Relaxed structures from a DFT study of the reaction Si3H8(g) → SiH(SiH3)2* + H* (dissociative adsorption) at the two atoms of one dimer (bare Si and bare Si) on clean Si(001)-2×1

They can include metastable forms and reference structures, such as a clean host or a free molecule. Learned potentials proposed many of the starting structures, and made any amorphous part.

A slab (H40Si115), relaxed in r2SCAN+rVV10 with the first 64 atoms held:
155
Lattice="15.3748 0 0 0 15.3748 0 0 0 27.5" pbc="T T F"
H 1.922 0.789 6
H 5.766 0.789 6
H 9.609 0.789 6
H 13.453 0.789 6
H 1.922 3.055 6
H 5.766 3.055 6
H 9.609 3.055 6
H 13.453 3.055 6
H 1.922 4.633 6
H 5.766 4.633 6
H 9.609 4.633 6
H 13.453 4.633 6
H 1.922 6.899 6
H 5.766 6.899 6
H 9.609 6.899 6
H 13.453 6.899 6
H 1.922 8.476 6
H 5.766 8.476 6
H 9.609 8.476 6
H 13.453 8.476 6
H 1.922 10.742 6
H 5.766 10.742 6
H 9.609 10.742 6
H 13.453 10.742 6
H 1.922 12.32 6
H 5.766 12.32 6
H 9.609 12.32 6
H 13.453 12.32 6
H 1.922 14.586 6
H 5.766 14.586 6
H 9.609 14.586 6
H 13.453 14.586 6
Si 1.922 1.922 6.968
Si 5.766 1.922 6.968
Si 9.609 1.922 6.968
Si 13.453 1.922 6.968
Si 1.922 5.766 6.968
Si 5.766 5.766 6.968
Si 9.609 5.766 6.968
Si 13.453 5.766 6.968
Si 1.922 9.609 6.968
Si 5.766 9.609 6.968
Si 9.609 9.609 6.968
Si 13.453 9.609 6.968
Si 1.922 13.453 6.968
Si 5.766 13.453 6.968
Si 9.609 13.453 6.968
Si 13.453 13.453 6.968
Si 0 1.922 8.327
Si 3.844 1.922 8.327
Si 7.687 1.922 8.327
Si 11.531 1.922 8.327
Si 0 5.766 8.327
Si 3.844 5.766 8.327
Si 7.687 5.766 8.327
Si 11.531 5.766 8.327
Si 0 9.609 8.327
Si 3.844 9.609 8.327
Si 7.687 9.609 8.327
Si 11.531 9.609 8.327
Si 0 13.453 8.327
Si 3.844 13.453 8.327
Si 7.687 13.453 8.327
Si 11.531 13.453 8.327
Si 3.86 0 9.687
Si 7.624 0 9.685
Si 11.545 0 9.683
Si 15.309 0 9.682
Si 3.911 3.844 9.684
Si 7.67 3.843 9.687
Si 11.59 3.844 9.682
Si 15.359 3.844 9.685
Si 3.866 7.687 9.681
Si 7.623 7.687 9.681
Si 11.545 7.687 9.682
Si 15.311 7.687 9.679
Si 3.911 11.531 9.684
Si 7.67 11.532 9.687
Si 11.59 11.53 9.682
Si 15.359 11.531 9.685
Si 1.888 0 10.941
Si 9.58 0 10.944
Si 1.956 3.844 10.94
Si 9.637 3.845 10.945
Si 1.897 7.687 10.928
Si 9.577 7.687 10.938
Si 1.956 11.531 10.94
Si 9.637 11.53 10.945
Si 5.735 0 11.146
Si 13.421 0 11.139
Si 5.795 3.845 11.149
Si 13.479 3.844 11.136
Si 5.738 7.687 11.143
Si 13.424 7.687 11.134
Si 5.795 11.529 11.149
Si 13.479 11.531 11.136
Si 1.919 1.922 12.269
Si 9.613 1.922 12.271
Si 1.929 5.772 12.258
Si 9.609 5.767 12.265
Si 1.929 9.602 12.257
Si 9.609 9.608 12.264
Si 1.919 13.452 12.27
Si 9.612 13.453 12.272
Si 13.448 1.923 12.545
Si 13.448 5.766 12.539
Si 13.448 9.609 12.54
Si 13.448 13.451 12.544
Si 5.765 1.921 12.559
Si 5.776 5.77 12.557
Si 5.776 9.604 12.558
Si 5.765 13.454 12.557
Si 0.097 1.814 13.799
Si 7.799 1.814 13.805
Si 3.732 2.028 13.81
Si 11.429 2.034 13.808
Si 3.739 5.663 13.804
Si 11.415 5.674 13.777
Si 0.106 5.874 13.776
Si 7.806 5.896 13.813
Si 0.107 9.5 13.776
Si 7.806 9.477 13.813
Si 3.739 9.713 13.803
Si 11.414 9.702 13.776
Si 3.732 13.349 13.81
Si 11.429 13.341 13.809
Si 0.097 13.559 13.799
Si 7.798 13.559 13.806
Si 2.834 0.001 14.54
Si 10.555 0 14.542
Si 0.977 3.846 14.527
Si 8.672 3.856 14.52
Si 2.851 7.688 14.546
Si 0.978 11.527 14.527
Si 8.671 11.518 14.521
Si 10.628 7.688 14.69
Si 10.894 3.864 15.238
Si 0.605 7.687 15.241
Si 10.893 11.511 15.238
Si 0.607 -0.001 15.261
Si 8.332 0 15.259
Si 3.196 3.848 15.259
Si 8.31 7.687 15.325
Si 3.197 11.528 15.258
H 13.858 5.209 16.203
H 11.491 7.689 16.245
H 13.855 10.171 16.198
Si 12.349 7.691 17.55
Si 13.573 5.685 17.58
Si 13.573 9.696 17.575
H 12.799 4.657 18.316
H 14.851 5.956 18.286
H 14.853 9.426 18.279
H 12.801 10.725 18.312
H 11.289 7.692 18.593

A slab (H40Si115), relaxed in r2SCAN+rVV10 with the first 64 atoms held:
155
Lattice="15.3748 0 0 0 15.3748 0 0 0 27.5" pbc="T T F"
H 1.922 0.789 6
H 5.766 0.789 6
H 9.609 0.789 6
H 13.453 0.789 6
H 1.922 3.055 6
H 5.766 3.055 6
H 9.609 3.055 6
H 13.453 3.055 6
H 1.922 4.633 6
H 5.766 4.633 6
H 9.609 4.633 6
H 13.453 4.633 6
H 1.922 6.899 6
H 5.766 6.899 6
H 9.609 6.899 6
H 13.453 6.899 6
H 1.922 8.476 6
H 5.766 8.476 6
H 9.609 8.476 6
H 13.453 8.476 6
H 1.922 10.742 6
H 5.766 10.742 6
H 9.609 10.742 6
H 13.453 10.742 6
H 1.922 12.32 6
H 5.766 12.32 6
H 9.609 12.32 6
H 13.453 12.32 6
H 1.922 14.586 6
H 5.766 14.586 6
H 9.609 14.586 6
H 13.453 14.586 6
Si 1.922 1.922 6.968
Si 5.766 1.922 6.968
Si 9.609 1.922 6.968
Si 13.453 1.922 6.968
Si 1.922 5.766 6.968
Si 5.766 5.766 6.968
Si 9.609 5.766 6.968
Si 13.453 5.766 6.968
Si 1.922 9.609 6.968
Si 5.766 9.609 6.968
Si 9.609 9.609 6.968
Si 13.453 9.609 6.968
Si 1.922 13.453 6.968
Si 5.766 13.453 6.968
Si 9.609 13.453 6.968
Si 13.453 13.453 6.968
Si 0 1.922 8.327
Si 3.844 1.922 8.327
Si 7.687 1.922 8.327
Si 11.531 1.922 8.327
Si 0 5.766 8.327
Si 3.844 5.766 8.327
Si 7.687 5.766 8.327
Si 11.531 5.766 8.327
Si 0 9.609 8.327
Si 3.844 9.609 8.327
Si 7.687 9.609 8.327
Si 11.531 9.609 8.327
Si 0 13.453 8.327
Si 3.844 13.453 8.327
Si 7.687 13.453 8.327
Si 11.531 13.453 8.327
Si 3.862 0 9.687
Si 7.626 0 9.685
Si 11.547 0 9.684
Si 15.31 0 9.682
Si 3.908 3.844 9.683
Si 7.667 3.841 9.681
Si 11.591 3.844 9.683
Si 15.357 3.844 9.686
Si 3.862 7.687 9.684
Si 7.622 7.688 9.679
Si 11.546 7.687 9.684
Si 15.311 7.688 9.68
Si 3.911 11.531 9.682
Si 7.673 11.532 9.686
Si 11.592 11.53 9.684
Si 15.359 11.531 9.686
Si 1.89 -0.001 10.94
Si 9.581 0 10.946
Si 1.953 3.844 10.942
Si 9.632 3.84 10.938
Si 1.892 7.686 10.936
Si 9.575 7.689 10.935
Si 1.956 11.53 10.94
Si 9.638 11.529 10.947
Si 5.739 0 11.145
Si 13.423 0 11.141
Si 5.795 3.842 11.141
Si 13.479 3.847 11.143
Si 5.738 7.688 11.14
Si 13.426 7.688 11.138
Si 5.797 11.533 11.142
Si 13.481 11.529 11.143
Si 9.598 5.761 12.249
Si 1.922 1.921 12.268
Si 9.613 1.923 12.272
Si 1.922 5.769 12.269
Si 1.929 9.605 12.264
Si 9.613 9.607 12.267
Si 1.922 13.451 12.269
Si 9.614 13.453 12.272
Si 13.451 1.923 12.549
Si 5.777 5.764 12.545
Si 13.446 5.771 12.549
Si 5.78 9.611 12.547
Si 13.451 13.452 12.549
Si 5.77 1.922 12.554
Si 13.452 9.606 12.551
Si 5.769 13.453 12.554
Si 0.104 1.813 13.802
Si 7.8 1.82 13.808
Si 3.738 2.028 13.803
Si 11.429 2.037 13.81
Si 3.748 5.658 13.795
Si 11.392 5.679 13.758
Si 0.103 5.873 13.803
Si 7.8 5.888 13.803
Si 0.112 9.498 13.794
Si 7.803 9.482 13.807
Si 3.751 9.725 13.797
Si 11.413 9.699 13.785
Si 3.738 13.348 13.806
Si 11.429 13.345 13.81
Si 0.104 13.558 13.803
Si 7.799 13.556 13.805
Si 2.845 0.001 14.536
Si 10.55 0.003 14.544
Si 0.988 3.843 14.533
Si 8.68 3.858 14.528
Si 2.883 7.693 14.528
Si 0.988 11.528 14.534
Si 8.677 11.517 14.524
Si 10.608 7.686 14.698
Si 10.908 3.873 15.241
Si 10.898 11.515 15.243
Si 0.621 -0.002 15.263
Si 8.325 0 15.258
Si 3.213 3.847 15.255
Si 0.658 7.689 15.251
Si 8.282 7.684 15.315
Si 3.211 11.531 15.261
H 13.262 6.541 15.992
H 11.188 7.744 16.347
H 13.911 10.116 16.499
Si 12.523 7.285 17.039
Si 13.521 9.306 17.68
H 10.29 5.58 18.503
H 14.711 8.983 18.505
H 12.531 10.045 18.501
Si 11.718 5.885 18.748
H 12.529 4.645 18.768
H 11.86 6.6 20.042

A slab (H40Si115), relaxed in r2SCAN+rVV10 with the first 64 atoms held:
155
Lattice="15.3748 0 0 0 15.3748 0 0 0 27.5" pbc="T T F"
H 1.922 0.789 6
H 5.766 0.789 6
H 9.609 0.789 6
H 13.453 0.789 6
H 1.922 3.055 6
H 5.766 3.055 6
H 9.609 3.055 6
H 13.453 3.055 6
H 1.922 4.633 6
H 5.766 4.633 6
H 9.609 4.633 6
H 13.453 4.633 6
H 1.922 6.899 6
H 5.766 6.899 6
H 9.609 6.899 6
H 13.453 6.899 6
H 1.922 8.476 6
H 5.766 8.476 6
H 9.609 8.476 6
H 13.453 8.476 6
H 1.922 10.742 6
H 5.766 10.742 6
H 9.609 10.742 6
H 13.453 10.742 6
H 1.922 12.32 6
H 5.766 12.32 6
H 9.609 12.32 6
H 13.453 12.32 6
H 1.922 14.586 6
H 5.766 14.586 6
H 9.609 14.586 6
H 13.453 14.586 6
Si 1.922 1.922 6.968
Si 5.766 1.922 6.968
Si 9.609 1.922 6.968
Si 13.453 1.922 6.968
Si 1.922 5.766 6.968
Si 5.766 5.766 6.968
Si 9.609 5.766 6.968
Si 13.453 5.766 6.968
Si 1.922 9.609 6.968
Si 5.766 9.609 6.968
Si 9.609 9.609 6.968
Si 13.453 9.609 6.968
Si 1.922 13.453 6.968
Si 5.766 13.453 6.968
Si 9.609 13.453 6.968
Si 13.453 13.453 6.968
Si 0 1.922 8.327
Si 3.844 1.922 8.327
Si 7.687 1.922 8.327
Si 11.531 1.922 8.327
Si 0 5.766 8.327
Si 3.844 5.766 8.327
Si 7.687 5.766 8.327
Si 11.531 5.766 8.327
Si 0 9.609 8.327
Si 3.844 9.609 8.327
Si 7.687 9.609 8.327
Si 11.531 9.609 8.327
Si 0 13.453 8.327
Si 3.844 13.453 8.327
Si 7.687 13.453 8.327
Si 11.531 13.453 8.327
Si 3.861 0 9.685
Si 7.628 0 9.683
Si 11.549 0 9.686
Si 15.31 0 9.683
Si 3.906 3.844 9.682
Si 7.669 3.841 9.68
Si 11.592 3.844 9.684
Si 15.355 3.844 9.687
Si 3.861 7.687 9.684
Si 7.623 7.688 9.678
Si 11.546 7.688 9.685
Si 15.309 7.688 9.681
Si 3.909 11.531 9.681
Si 7.675 11.532 9.684
Si 11.593 11.53 9.686
Si 15.357 11.531 9.687
Si 1.89 0 10.94
Si 9.582 -0.001 10.945
Si 1.952 3.845 10.942
Si 9.632 3.84 10.938
Si 1.89 7.686 10.936
Si 9.574 7.689 10.938
Si 1.955 11.531 10.94
Si 9.639 11.528 10.948
Si 5.74 0.001 11.14
Si 13.425 -0.001 11.146
Si 5.795 3.844 11.137
Si 13.479 3.845 11.146
Si 5.738 7.686 11.137
Si 13.425 7.689 11.141
Si 5.798 11.531 11.137
Si 13.481 11.531 11.147
Si 1.923 1.922 12.268
Si 9.611 1.922 12.27
Si 1.92 5.769 12.269
Si 9.598 5.761 12.251
Si 1.926 9.605 12.263
Si 9.61 9.607 12.271
Si 1.924 13.452 12.268
Si 9.612 13.452 12.273
Si 5.77 1.924 12.547
Si 5.775 5.764 12.543
Si 5.781 9.61 12.542
Si 5.772 13.453 12.544
Si 13.452 1.921 12.556
Si 13.445 5.77 12.552
Si 13.452 9.607 12.555
Si 13.453 13.453 12.558
Si 0.109 1.812 13.806
Si 7.797 1.821 13.805
Si 3.743 2.033 13.8
Si 11.425 2.033 13.811
Si 3.747 5.658 13.794
Si 11.391 5.677 13.762
Si 0.103 5.873 13.806
Si 7.797 5.887 13.802
Si 0.113 9.501 13.8
Si 7.797 9.485 13.81
Si 3.753 9.719 13.789
Si 11.411 9.699 13.789
Si 3.746 13.348 13.796
Si 11.425 13.347 13.813
Si 0.111 13.558 13.808
Si 7.796 13.554 13.805
Si 2.867 0.002 14.538
Si 10.533 0.003 14.542
Si 0.992 3.843 14.534
Si 8.677 3.857 14.527
Si 2.882 7.691 14.528
Si 1.001 11.528 14.537
Si 8.674 11.517 14.528
Si 10.603 7.686 14.697
Si 10.904 3.87 15.242
Si 10.896 11.515 15.246
Si 8.309 0 15.259
Si 3.217 3.848 15.256
Si 0.657 7.689 15.255
Si 8.277 7.683 15.313
Si 3.23 11.53 15.251
Si 0.644 15.373 15.263
H 13.238 6.514 16.052
H 11.171 7.746 16.349
H 13.913 10.078 16.573
Si 12.476 7.267 17.077
Si 13.478 9.277 17.743
H 10.207 5.532 18.449
H 12.477 10.031 18.537
H 14.635 8.93 18.604
Si 11.607 5.887 18.771
H 12.453 4.674 18.873
H 11.65 6.639 20.05
